Relaxed structures from a DFT study of these cases:
- tetrakis(ethylmethylamido)hafnium adsorbed on a full inhibitor layer of acetylacetone (enol) (bound by Hacac → C5H7O2* + ½ H2; 2.7 per nm²) on bare Cu(111)
- the reaction [C5H7O2]* + Hf(NEtMe)4 → NEtMe* + [C5H7O2]Hf(NEtMe)3* (Hf(NEtMe)4 = tetrakis(ethylmethylamido)hafnium) at a full inhibitor layer of acetylacetone (enol) (bound by Hacac → C5H7O2* + ½ H2; 2.7 per nm²) on bare Cu(111)
- the reaction Hf(NEtMe)4 → Hf(NEtMe)3* + NEtMe* (Hf(NEtMe)4 = tetrakis(ethylmethylamido)hafnium) at a full inhibitor layer of acetylacetone (enol) (bound by Hacac → C5H7O2* + ½ H2; 2.7 per nm²) on bare Cu(111)
- the reaction Hf(NEtMe)4 → C12H31HfN4* + H* (by C-H scission; Hf(NEtMe)4 = tetrakis(ethylmethylamido)hafnium) at a full inhibitor layer of acetylacetone (enol) (bound by Hacac → C5H7O2* + ½ H2; 2.7 per nm²) on bare Cu(111)
- tetrakis(ethylmethylamido)hafnium adsorbed on a full inhibitor layer of acetylacetone (enol) (bound by Hacac → C5H7O2* + ½ H2; 2.7 per nm²), less one molecule per cell, on bare Cu(111)
- the reaction [C5H7O2]* + Hf(NEtMe)4 → NEtMe* + [C5H7O2]Hf(NEtMe)3* (Hf(NEtMe)4 = tetrakis(ethylmethylamido)hafnium) at a full inhibitor layer of acetylacetone (enol) (bound by Hacac → C5H7O2* + ½ H2; 2.7 per nm²), less one molecule per cell, on bare Cu(111)
- the reaction Hf(NEtMe)4 → C12H31HfN4* + H* (by C-H scission; Hf(NEtMe)4 = tetrakis(ethylmethylamido)hafnium) at a full inhibitor layer of acetylacetone (enol) (bound by Hacac → C5H7O2* + ½ H2; 2.7 per nm²), less one molecule per cell, on bare Cu(111)
- the reaction Hf(NEtMe)4 → Hf(NEtMe)3* + NEtMe* (Hf(NEtMe)4 = tetrakis(ethylmethylamido)hafnium) at a full inhibitor layer of acetylacetone (enol) (bound by Hacac → C5H7O2* + ½ H2; 2.7 per nm²), less one molecule per cell, on bare Cu(111)

They can include metastable forms and reference structures, such as a clean host or a free molecule. Learned potentials proposed many of the starting structures, and made any amorphous part.

A slab (C27Cu108H53HfN4O6), relaxed in r2SCAN+rVV10 with the first 54 atoms held:
199
Lattice="13.0813 0 0 -6.5407 11.3288 0 0 0 30" pbc="T T F"
Cu 2.907 0 6
Cu 7.267 0 6
Cu 11.628 0 6
Cu 0.727 1.259 6
Cu 5.087 1.259 6
Cu 9.448 1.259 6
Cu -1.454 2.518 6
Cu 2.907 2.518 6
Cu 7.267 2.518 6
Cu 0.727 3.776 6
Cu 5.087 3.776 6
Cu 9.448 3.776 6
Cu -1.454 5.035 6
Cu 2.907 5.035 6
Cu 7.267 5.035 6
Cu -3.634 6.294 6
Cu 0.727 6.294 6
Cu 5.087 6.294 6
Cu -1.454 7.553 6
Cu 2.907 7.553 6
Cu 7.267 7.553 6
Cu -3.634 8.811 6
Cu 0.727 8.811 6
Cu 5.087 8.811 6
Cu -5.814 10.07 6
Cu -1.453 10.07 6
Cu 2.907 10.07 6
Cu 1.454 0 8.056
Cu 5.814 0 8.056
Cu 10.174 0 8.056
Cu -0.727 1.259 8.056
Cu 3.634 1.259 8.056
Cu 7.994 1.259 8.056
Cu 1.454 2.518 8.056
Cu 5.814 2.518 8.056
Cu 10.174 2.518 8.056
Cu -0.727 3.776 8.056
Cu 3.634 3.776 8.056
Cu 7.994 3.776 8.056
Cu -2.907 5.035 8.056
Cu 1.454 5.035 8.056
Cu 5.814 5.035 8.056
Cu -0.727 6.294 8.056
Cu 3.634 6.294 8.056
Cu 7.994 6.294 8.056
Cu -2.907 7.553 8.056
Cu 1.454 7.553 8.056
Cu 5.814 7.553 8.056
Cu -5.087 8.811 8.056
Cu -0.727 8.811 8.056
Cu 3.634 8.811 8.056
Cu -2.907 10.07 8.056
Cu 1.454 10.07 8.056
Cu 5.814 10.07 8.056
Cu 2.173 1.255 10.069
Cu 6.538 1.251 10.106
Cu 10.895 1.257 10.107
Cu -0.018 2.518 10.137
Cu 4.353 2.502 10.077
Cu 8.717 2.504 10.125
Cu 2.15 3.764 10.121
Cu 6.537 3.756 10.103
Cu 10.895 3.763 10.132
Cu -0.007 5.008 10.136
Cu 4.357 5.021 10.08
Cu 8.705 5.02 10.097
Cu -2.19 6.276 10.082
Cu 2.185 6.279 10.083
Cu 6.546 6.292 10.132
Cu 0.004 7.538 10.07
Cu 4.352 7.539 10.084
Cu 8.712 7.55 10.147
Cu -2.205 8.807 10.131
Cu 2.174 8.799 10.082
Cu 6.534 8.785 10.103
Cu -4.365 10.042 10.104
Cu -0.032 10.05 10.115
Cu 4.349 10.053 10.076
Cu -2.182 11.3 10.102
Cu 2.177 11.319 10.098
Cu 6.53 11.322 10.065
Cu 2.877 0.018 12.082
Cu 0.737 1.207 12.094
Cu 5.055 1.239 12.119
Cu 2.907 2.489 12.115
Cu 9.437 3.731 12.11
Cu 5.027 3.754 12.108
Cu 2.909 5.025 12.12
Cu 7.192 5.047 12.131
Cu -3.64 6.303 12.091
Cu 0.758 6.302 12.105
Cu 5.046 6.277 12.13
Cu -1.394 7.532 12.062
Cu 2.909 7.538 12.128
Cu 0.744 8.789 12.114
Cu 5.053 8.788 12.123
Cu 2.903 10.029 12.125
Cu 7.234 10.078 12.086
Cu 0.727 11.28 12.133
Cu 5.095 11.257 12.083
Cu 9.443 1.171 12.159
Cu 7.198 2.411 12.162
Cu 11.645 2.473 12.172
Cu -1.4 5.055 12.156
Cu 7.2 7.543 12.232
Cu -3.641 8.811 12.215
Cu -1.431 10.077 12.233
Cu 0.753 3.759 12.26
O 7.871 3.601 13.663
O 10.117 5.099 13.665
O -2.453 9.403 13.94
O 10.824 2.058 13.977
O 8.243 7.997 13.962
O 0.235 3.57 14.203
H 2.14 6.193 14.388
H 2.609 2.451 14.633
H 2.899 8.556 14.634
H 5.888 8.948 14.828
H 3.671 11.001 14.821
H 4.368 0.602 14.889
C 11.383 1.431 14.946
C 8.109 3.461 14.92
C 9.975 5.074 14.947
C 0.526 2.609 14.986
H 4.532 4.18 14.976
C 7.983 8.717 14.988
H 0.425 8.899 14.972
C -2.94 9.966 14.984
H 7.653 1.421 15.08
H 0.597 6.723 15.08
H 1.334 10.387 15.154
H 4.464 5.921 15.256
C 1.603 6.374 15.344
H -2.065 6.884 15.291
C -0.391 1.628 15.403
H 6.299 2.471 15.429
C 1.934 2.527 15.498
C -4.185 9.632 15.534
C 10.553 0.368 15.597
C 7.373 2.352 15.589
C 9.024 4.276 15.589
H -1.14 5.414 15.607
C 6.611 8.586 15.574
C 1.169 9.401 15.598
H -1.085 10.779 15.646
C -2.132 11.077 15.58
C 4.803 4.976 15.694
H 5.904 5.008 15.737
C -2.124 5.88 15.723
H 6.38 7.532 15.746
C 2.473 8.614 15.658
H 1.478 5.389 15.814
H 9.662 0.819 16.038
H 2.219 3.442 16.027
H 2.094 1.665 16.146
H -0.043 0.934 16.157
N 2.324 7.286 16.203
H 3.206 9.154 16.265
H -4.497 10.176 16.416
H 4.556 11.151 16.367
H 6.486 9.151 16.497
H 4.042 0.063 16.557
H 0.749 9.525 16.601
H 7.588 2.272 16.654
H 9.076 4.204 16.668
H 4.432 2.677 16.837
H -2.375 5.945 16.781
N 4.212 4.754 17.004
C 4.638 3.489 17.557
H 0.077 6.031 17.643
H 5.734 3.493 17.69
H 0.306 3.541 17.777
Hf 3.107 6.292 17.783
H -1.331 4.062 18.18
H 6.123 6.208 18.345
H 2.417 9.216 18.431
C -0.288 4.097 18.506
C 0.205 5.538 18.612
H 6.522 7.909 18.643
H 2.89 3.117 18.774
N 4.469 7.415 18.821
C 3.975 3.165 18.882
N 1.597 5.662 19.014
C 5.874 7.077 18.957
H 4.332 2.207 19.265
H -0.435 6.091 19.321
H 4.784 9.442 19.252
H -0.223 3.578 19.465
C 2.687 9.007 19.47
H 4.204 3.928 19.632
C 4.148 8.605 19.588
H 2.026 8.218 19.839
H 6.136 6.846 20.001
H 2.488 9.91 20.05
C 1.807 5.376 20.419
H 1.663 4.317 20.675
H 2.827 5.641 20.713
H 4.398 8.449 20.651
H 1.12 5.962 21.05

A slab (C27Cu108H53HfN4O6), relaxed in r2SCAN+rVV10 with the first 54 atoms held:
199
Lattice="13.0813 0 0 -6.5407 11.3288 0 0 0 30" pbc="T T F"
Cu 2.907 0 6
Cu 7.267 0 6
Cu 11.628 0 6
Cu 0.727 1.259 6
Cu 5.087 1.259 6
Cu 9.448 1.259 6
Cu -1.454 2.518 6
Cu 2.907 2.518 6
Cu 7.267 2.518 6
Cu 0.727 3.776 6
Cu 5.087 3.776 6
Cu 9.448 3.776 6
Cu -1.454 5.035 6
Cu 2.907 5.035 6
Cu 7.267 5.035 6
Cu -3.634 6.294 6
Cu 0.727 6.294 6
Cu 5.087 6.294 6
Cu -1.454 7.553 6
Cu 2.907 7.553 6
Cu 7.267 7.553 6
Cu -3.634 8.811 6
Cu 0.727 8.811 6
Cu 5.087 8.811 6
Cu -5.814 10.07 6
Cu -1.453 10.07 6
Cu 2.907 10.07 6
Cu 1.454 0 8.056
Cu 5.814 0 8.056
Cu 10.174 0 8.056
Cu -0.727 1.259 8.056
Cu 3.634 1.259 8.056
Cu 7.994 1.259 8.056
Cu 1.454 2.518 8.056
Cu 5.814 2.518 8.056
Cu 10.174 2.518 8.056
Cu -0.727 3.776 8.056
Cu 3.634 3.776 8.056
Cu 7.994 3.776 8.056
Cu -2.907 5.035 8.056
Cu 1.454 5.035 8.056
Cu 5.814 5.035 8.056
Cu -0.727 6.294 8.056
Cu 3.634 6.294 8.056
Cu 7.994 6.294 8.056
Cu -2.907 7.553 8.056
Cu 1.454 7.553 8.056
Cu 5.814 7.553 8.056
Cu -5.087 8.811 8.056
Cu -0.727 8.811 8.056
Cu 3.634 8.811 8.056
Cu -2.907 10.07 8.056
Cu 1.454 10.07 8.056
Cu 5.814 10.07 8.056
Cu 8.726 0.003 10.111
Cu 2.178 1.254 10.064
Cu 6.545 1.263 10.118
Cu 10.893 1.264 10.124
Cu -0.019 2.519 10.128
Cu 4.359 2.505 10.077
Cu 8.705 2.495 10.142
Cu 2.159 3.761 10.115
Cu 6.547 3.758 10.128
Cu 10.894 3.753 10.106
Cu 0.016 5.013 10.09
Cu 4.359 5.023 10.079
Cu 8.702 5.027 10.088
Cu -2.203 6.285 10.079
Cu 2.184 6.283 10.089
Cu 6.548 6.293 10.139
Cu 0.001 7.539 10.075
Cu 4.35 7.538 10.086
Cu -2.196 8.806 10.132
Cu 2.172 8.799 10.08
Cu 6.535 8.785 10.098
Cu -4.357 10.039 10.1
Cu -0.028 10.055 10.111
Cu 4.348 10.057 10.07
Cu -2.176 11.302 10.101
Cu 6.529 11.324 10.057
Cu 8.711 7.548 10.166
Cu 2.885 0.016 12.081
Cu 0.747 1.206 12.072
Cu 5.058 1.238 12.106
Cu 2.915 2.492 12.118
Cu 9.451 3.748 12.079
Cu 5.035 3.76 12.106
Cu -1.416 5.046 12.053
Cu 2.907 5.023 12.125
Cu -3.582 6.273 12.134
Cu 0.751 6.287 12.119
Cu 5.046 6.281 12.128
Cu -1.404 7.504 12.087
Cu 2.897 7.532 12.134
Cu 0.731 8.785 12.11
Cu 5.041 8.793 12.111
Cu 2.9 10.023 12.113
Cu 7.244 10.084 12.068
Cu 0.719 11.281 12.118
Cu 5.103 11.259 12.073
Cu 9.428 1.172 12.211
Cu -1.432 2.49 12.195
Cu 7.237 2.473 12.236
Cu 0.78 3.77 12.217
Cu 7.19 5.027 12.152
Cu 7.199 7.565 12.226
Cu -3.638 8.791 12.215
Cu -1.437 10.065 12.231
O 8.774 4.971 13.641
O 10.49 1.861 13.877
O -0.22 3.288 13.941
O -2.6 9.417 13.94
O 8 8.081 14.037
O 7.102 2.66 14.219
H 2.091 7.529 14.374
H 5.397 5.916 14.597
H 5.761 9.608 14.605
H 4.539 0.531 14.817
H 2.087 2.074 14.831
H -1.968 5.491 14.785
H 1.356 9.852 14.796
C 9.134 4.778 14.877
C 7.733 8.953 14.929
C -3.096 10.044 14.947
H 3.624 10.713 14.925
C 10.951 1.344 14.958
C 0.04 2.564 14.961
H 3.785 5.35 15.043
H 0.441 5.827 14.957
H -3.155 6.727 15.181
H 0.058 8.73 15.162
H 5.201 4.323 15.337
C 7.591 2.859 15.36
C 4.831 5.36 15.372
C -2.876 5.686 15.373
C 2.043 7.897 15.426
C 6.312 9.071 15.393
C -4.387 9.843 15.445
C -0.896 1.681 15.522
C 1.428 2.63 15.515
H 1.785 3.662 15.527
H 5.843 8.091 15.496
C 1.052 9.054 15.481
C 10.123 0.266 15.58
H 9.078 0.575 15.611
H 3.061 8.267 15.638
C -2.216 11.086 15.567
C 8.594 3.799 15.692
H -1.256 10.634 15.828
C 0.48 6.154 16.012
H 6.924 0.993 16.169
H -0.379 6.818 16.174
H 6.984 6.419 16.312
N 1.739 6.795 16.315
H 6.219 9.634 16.322
H -4.701 10.487 16.257
H 3.882 0.22 16.448
H -0.601 1.147 16.416
H -2.655 5.538 16.429
C 7.005 2.036 16.482
H 1.504 2.192 16.509
H 0.98 9.461 16.495
H 0.341 5.272 16.642
H 3.927 11.318 16.576
H 5.985 2.387 16.672
H 8.95 3.784 16.713
N 4.968 5.965 16.685
C 6.353 5.995 17.111
H 6.719 4.964 17.239
H 7.574 2.109 17.407
H 3.856 3.242 17.41
H 3.134 9.299 17.618
Hf 3.21 6.343 17.653
H 6.238 7.805 18.292
C 3.448 3.311 18.425
C 6.568 6.769 18.396
H 2.716 2.494 18.519
N 2.771 4.588 18.572
H 7.626 6.767 18.666
C 3.182 9.215 18.711
H 1.806 10.877 18.937
H 1.042 9.278 18.997
H 4.064 9.804 19.02
N 3.375 7.819 19.057
H 6.01 6.327 19.227
H 5.024 2.104 19.312
H 5.361 3.843 19.276
H 0.923 3.885 19.337
C 1.922 9.85 19.296
C 4.578 3.096 19.429
C 1.734 4.585 19.587
H 1.286 5.582 19.68
C 3.735 7.612 20.443
H 1.954 9.883 20.386
H 4.22 3.182 20.457
H 2.112 4.313 20.583
H 3.913 6.55 20.635
H 4.657 8.154 20.707
H 2.952 7.937 21.142

A slab (C27Cu108H53HfN4O6), relaxed in r2SCAN+rVV10 with the first 54 atoms held:
199
Lattice="13.0813 0 0 -6.5407 11.3288 0 0 0 30" pbc="T T F"
Cu 2.907 0 6
Cu 7.267 0 6
Cu 11.628 0 6
Cu 0.727 1.259 6
Cu 5.087 1.259 6
Cu 9.448 1.259 6
Cu -1.454 2.518 6
Cu 2.907 2.518 6
Cu 7.267 2.518 6
Cu 0.727 3.776 6
Cu 5.087 3.776 6
Cu 9.448 3.776 6
Cu -1.454 5.035 6
Cu 2.907 5.035 6
Cu 7.267 5.035 6
Cu -3.634 6.294 6
Cu 0.727 6.294 6
Cu 5.087 6.294 6
Cu -1.454 7.553 6
Cu 2.907 7.553 6
Cu 7.267 7.553 6
Cu -3.634 8.811 6
Cu 0.727 8.811 6
Cu 5.087 8.811 6
Cu -5.814 10.07 6
Cu -1.453 10.07 6
Cu 2.907 10.07 6
Cu 1.454 0 8.056
Cu 5.814 0 8.056
Cu 10.174 0 8.056
Cu -0.727 1.259 8.056
Cu 3.634 1.259 8.056
Cu 7.994 1.259 8.056
Cu 1.454 2.518 8.056
Cu 5.814 2.518 8.056
Cu 10.174 2.518 8.056
Cu -0.727 3.776 8.056
Cu 3.634 3.776 8.056
Cu 7.994 3.776 8.056
Cu -2.907 5.035 8.056
Cu 1.454 5.035 8.056
Cu 5.814 5.035 8.056
Cu -0.727 6.294 8.056
Cu 3.634 6.294 8.056
Cu 7.994 6.294 8.056
Cu -2.907 7.553 8.056
Cu 1.454 7.553 8.056
Cu 5.814 7.553 8.056
Cu -5.087 8.811 8.056
Cu -0.727 8.811 8.056
Cu 3.634 8.811 8.056
Cu -2.907 10.07 8.056
Cu 1.454 10.07 8.056
Cu 5.814 10.07 8.056
Cu 2.175 1.249 10.064
Cu 6.534 1.24 10.084
Cu 10.885 1.253 10.146
Cu -0.021 2.509 10.095
Cu 4.352 2.511 10.09
Cu 8.713 2.508 10.099
Cu 2.199 3.773 10.087
Cu 6.527 3.762 10.098
Cu -0.009 5.023 10.091
Cu 4.358 5.031 10.062
Cu 8.719 5.019 10.102
Cu -2.19 6.261 10.124
Cu 2.196 6.271 10.098
Cu 6.531 6.303 10.124
Cu 0.002 7.538 10.073
Cu 4.356 7.536 10.102
Cu -2.207 8.8 10.136
Cu 2.178 8.8 10.074
Cu 6.537 8.792 10.102
Cu -4.366 10.037 10.107
Cu -0.038 10.042 10.107
Cu 4.36 10.076 10.113
Cu -2.187 11.298 10.101
Cu 2.171 11.317 10.094
Cu 6.513 11.327 10.095
Cu 10.897 3.758 10.152
Cu 8.719 7.533 10.156
Cu 2.875 0.015 12.089
Cu 0.764 1.244 12.091
Cu 5.052 1.242 12.113
Cu 9.371 1.172 12.135
Cu 2.901 2.484 12.136
Cu 7.164 2.478 12.111
Cu 9.415 3.739 12.125
Cu 0.801 3.758 12.073
Cu 5.033 3.77 12.141
Cu 7.21 5.024 12.075
Cu 0.776 6.293 12.107
Cu -1.4 7.512 12.084
Cu 2.896 7.554 12.124
Cu 0.732 8.784 12.107
Cu 5.049 8.797 12.135
Cu 2.882 10.032 12.124
Cu 7.227 10.094 12.085
Cu 0.68 11.274 12.107
Cu -1.411 2.501 12.171
Cu -1.365 5.039 12.188
Cu 2.915 5.021 12.198
Cu -3.588 6.259 12.158
Cu 5.042 6.277 12.196
Cu 7.187 7.542 12.198
Cu -3.642 8.801 12.211
Cu -1.456 10.07 12.229
Cu 5.064 11.283 12.227
H 4.364 5.024 13.204
O 8.731 2.458 13.71
O 11.558 1.418 13.932
O 8.982 5.177 13.868
O 8.291 8.083 13.899
O -1.31 4.203 14.018
O -2.362 9.42 14.017
H 5.334 2.861 14.595
H 6.69 3.998 14.586
H 0.541 9.269 14.579
H 1.221 5.192 14.739
H 2.389 7.665 14.818
H 4.194 0.683 14.896
C -0.866 1.518 15.024
C 8.939 2.501 14.981
C -0.495 3.979 14.963
H 5.968 8.423 14.995
C -4.999 8.665 15.015
C -2.89 9.986 15.026
C 9.384 4.936 15.052
H -2.588 6.752 15.141
H 2.966 9.291 15.094
H 6.71 11.017 15.1
H 9.441 0.45 15.186
C 5.824 3.665 15.157
H 2.851 3.014 15.265
H 5.299 5.812 15.289
H -0.183 6.059 15.348
C 4.92 4.801 15.441
C 0.364 5.119 15.429
C 2.322 8.506 15.523
H 7.785 0.842 15.605
C -0.356 2.71 15.55
C 0.886 9 15.584
C -4.115 9.586 15.589
H -1.1 10.999 15.607
C -2.175 11.178 15.591
C 12.51 0.221 15.708
C 8.82 1.191 15.696
C 9.256 3.671 15.66
C 6.797 8.312 15.706
H 5.071 10.929 15.725
C -3.09 6.067 15.829
H 6.835 7.257 15.998
H 0.213 8.231 15.973
H 6.178 3.233 16.107
N 3.791 4.689 16.116
C 3.208 3.358 16.246
H 0.794 9.889 16.211
H 9.207 6.64 16.334
H 0.26 2.628 16.437
H 0.739 4.976 16.444
H -4.432 10.081 16.498
H 4.003 0.127 16.582
H 3.934 2.63 16.621
H -2.395 5.704 16.588
H 6.611 8.915 16.594
H -0.177 0.348 16.718
H 9.094 1.257 16.749
H 9.535 3.585 16.702
N 2.849 8.073 16.811
H 2.362 3.401 16.928
H 7.259 5.085 17.306
Hf 3.47 6.309 17.494
H 3.545 9.934 17.561
C 2.882 9.101 17.837
H 0.516 6.934 18.008
H 1.888 9.511 18.052
C 7.209 4.932 18.386
H 5.156 4.346 18.494
N 5.204 6.433 18.547
H 7.54 3.912 18.594
H -0.094 5.457 18.743
N 1.994 5.665 18.731
H 6.948 7.628 18.735
C 0.664 6.251 18.849
H 3.256 8.684 18.784
C 5.791 5.146 18.904
H 7.919 5.612 18.859
H 5.426 8.492 18.873
C 5.923 7.553 19.117
H 3.185 4.11 19.504
H 1.446 3.817 19.592
C 2.221 4.593 19.684
H 5.774 5.012 19.999
H -0.571 7.465 20.142
C 0.419 7.006 20.153
H 5.983 7.475 20.214
H 1.161 7.797 20.281
H 2.225 4.936 20.726
H 0.469 6.348 21.022

A slab (C27Cu108H53HfN4O6), relaxed in r2SCAN+rVV10 with the first 54 atoms held:
199
Lattice="13.0813 0 0 -6.5407 11.3288 0 0 0 30" pbc="T T F"
Cu 2.907 0 6
Cu 7.267 0 6
Cu 11.628 0 6
Cu 0.727 1.259 6
Cu 5.087 1.259 6
Cu 9.448 1.259 6
Cu -1.454 2.518 6
Cu 2.907 2.518 6
Cu 7.267 2.518 6
Cu 0.727 3.776 6
Cu 5.087 3.776 6
Cu 9.448 3.776 6
Cu -1.454 5.035 6
Cu 2.907 5.035 6
Cu 7.267 5.035 6
Cu -3.634 6.294 6
Cu 0.727 6.294 6
Cu 5.087 6.294 6
Cu -1.454 7.553 6
Cu 2.907 7.553 6
Cu 7.267 7.553 6
Cu -3.634 8.811 6
Cu 0.727 8.811 6
Cu 5.087 8.811 6
Cu -5.814 10.07 6
Cu -1.453 10.07 6
Cu 2.907 10.07 6
Cu 1.454 0 8.056
Cu 5.814 0 8.056
Cu 10.174 0 8.056
Cu -0.727 1.259 8.056
Cu 3.634 1.259 8.056
Cu 7.994 1.259 8.056
Cu 1.454 2.518 8.056
Cu 5.814 2.518 8.056
Cu 10.174 2.518 8.056
Cu -0.727 3.776 8.056
Cu 3.634 3.776 8.056
Cu 7.994 3.776 8.056
Cu -2.907 5.035 8.056
Cu 1.454 5.035 8.056
Cu 5.814 5.035 8.056
Cu -0.727 6.294 8.056
Cu 3.634 6.294 8.056
Cu 7.994 6.294 8.056
Cu -2.907 7.553 8.056
Cu 1.454 7.553 8.056
Cu 5.814 7.553 8.056
Cu -5.087 8.811 8.056
Cu -0.727 8.811 8.056
Cu 3.634 8.811 8.056
Cu -2.907 10.07 8.056
Cu 1.454 10.07 8.056
Cu 5.814 10.07 8.056
Cu 13.065 0 10.076
Cu 6.538 1.244 10.092
Cu 2.173 1.252 10.066
Cu 10.887 1.268 10.139
Cu -0.021 2.509 10.108
Cu 4.352 2.499 10.076
Cu 8.712 2.503 10.103
Cu 2.191 3.78 10.097
Cu 6.547 3.769 10.106
Cu -0.016 5.02 10.104
Cu 4.359 5.022 10.077
Cu 8.714 5.016 10.108
Cu -2.195 6.265 10.119
Cu 2.185 6.281 10.073
Cu -0.002 7.54 10.077
Cu 4.351 7.539 10.083
Cu 8.713 7.545 10.142
Cu -2.203 8.799 10.135
Cu 2.186 8.783 10.102
Cu 6.532 8.795 10.092
Cu -4.362 10.044 10.106
Cu -0.028 10.044 10.105
Cu 4.347 10.066 10.079
Cu -2.183 11.298 10.106
Cu 2.172 11.321 10.097
Cu 10.904 3.76 10.153
Cu 6.533 6.293 10.152
Cu 2.889 0.031 12.095
Cu 0.754 1.241 12.107
Cu 5.061 1.23 12.121
Cu 2.906 2.505 12.124
Cu 7.182 2.468 12.134
Cu 5.061 3.736 12.106
Cu 9.451 3.749 12.104
Cu 0.782 3.763 12.104
Cu -3.622 6.274 12.129
Cu 0.75 6.292 12.089
Cu -1.411 7.517 12.085
Cu 0.74 8.783 12.122
Cu 5.042 8.825 12.101
Cu 2.887 10.032 12.133
Cu 7.23 10.114 12.07
Cu 0.693 11.276 12.117
Cu 5.071 11.288 12.128
Cu 9.419 1.162 12.155
Cu -1.393 2.481 12.232
Cu -1.402 5.014 12.201
Cu 2.908 5.026 12.164
Cu 7.192 5.01 12.163
Cu 5.043 6.277 12.187
Cu 2.9 7.541 12.191
Cu 7.171 7.562 12.175
Cu -3.623 8.813 12.202
Cu -1.44 10.06 12.234
H 3.61 6.295 13.142
O 8.813 2.525 13.66
O 8.604 5.29 13.83
O 8.129 8.328 13.842
O -2.377 9.299 14.039
O 11.701 2.204 14.218
O -1.598 5.076 14.163
H 5.97 3.369 14.27
H 3.285 4.181 14.466
H 0.431 6.711 14.768
H 5.91 9.681 14.759
C 8.939 2.597 14.94
C -5.161 9.03 14.889
H 5.178 0.097 15.037
C 8.952 5.077 15.037
H 0.975 9.237 15.039
H 0.727 0.824 15.113
H 4.723 2.484 15.136
C -0.736 4.981 15.087
C -2.841 9.912 15.054
H 9.906 0.744 15.239
C -0.599 2.48 15.174
H -3.231 6.99 15.246
H 3.423 9.026 15.153
C 5.622 3.076 15.301
H 6.087 8.036 15.328
H 8.159 0.688 15.386
H 2.679 7.478 15.438
C 6.518 9.038 15.413
C 3.091 4.375 15.528
C -4.164 9.788 15.513
C 9.042 1.284 15.641
C -0.285 3.772 15.632
C 8.983 3.801 15.632
H 2.273 5.093 15.582
C -0.16 6.274 15.588
H 6.426 2.469 15.713
C 0.063 1.304 15.843
H -0.957 6.992 15.794
C -1.884 10.814 15.78
C 9.321 6.269 15.869
C 2.809 8.48 15.888
H 2.761 3.442 15.995
C 1.45 9.148 16.021
H 12.387 0.565 16.113
C 5.404 4.278 16.094
N 4.273 4.916 16.205
H 8.414 6.762 16.231
H -1.124 10.206 16.279
H 6.452 9.408 16.436
H 1.551 10.152 16.434
H -4.446 10.354 16.392
H 4.165 0.121 16.518
H 0.404 3.839 16.465
H 0.473 6.153 16.468
H 6.263 4.719 16.6
H 9.129 1.383 16.723
H 0.64 1.579 16.728
H 9.214 3.753 16.69
H -3.152 5.987 16.729
H 0.793 8.572 16.675
H 4.348 10.288 17.034
N 3.538 8.344 17.152
H 6.454 7.246 17.532
Hf 3.829 6.442 17.701
C 3.893 9.606 17.765
H 3.023 10.12 18.19
H 7.331 6.021 18.446
C 6.583 6.819 18.536
H 1.451 3.822 18.628
H 0.892 7.415 18.611
H 4.609 9.441 18.575
H 3.213 3.959 18.681
N 2.194 5.808 18.681
H 0.104 5.857 18.839
C 2.28 4.403 19.055
N 5.307 6.354 19.057
C 0.977 6.46 19.134
H 7.012 7.615 19.161
H 5.685 3.781 19.967
H 2.277 4.251 20.142
H 7.175 4.67 20.301
C 5.361 5.873 20.425
C 6.128 4.564 20.588
C 0.943 6.711 20.639
H 4.334 5.74 20.776
H 0.017 7.217 20.918
H 1.784 7.34 20.937
H 5.816 6.644 21.067
H 0.992 5.781 21.207
H 6.103 4.232 21.628
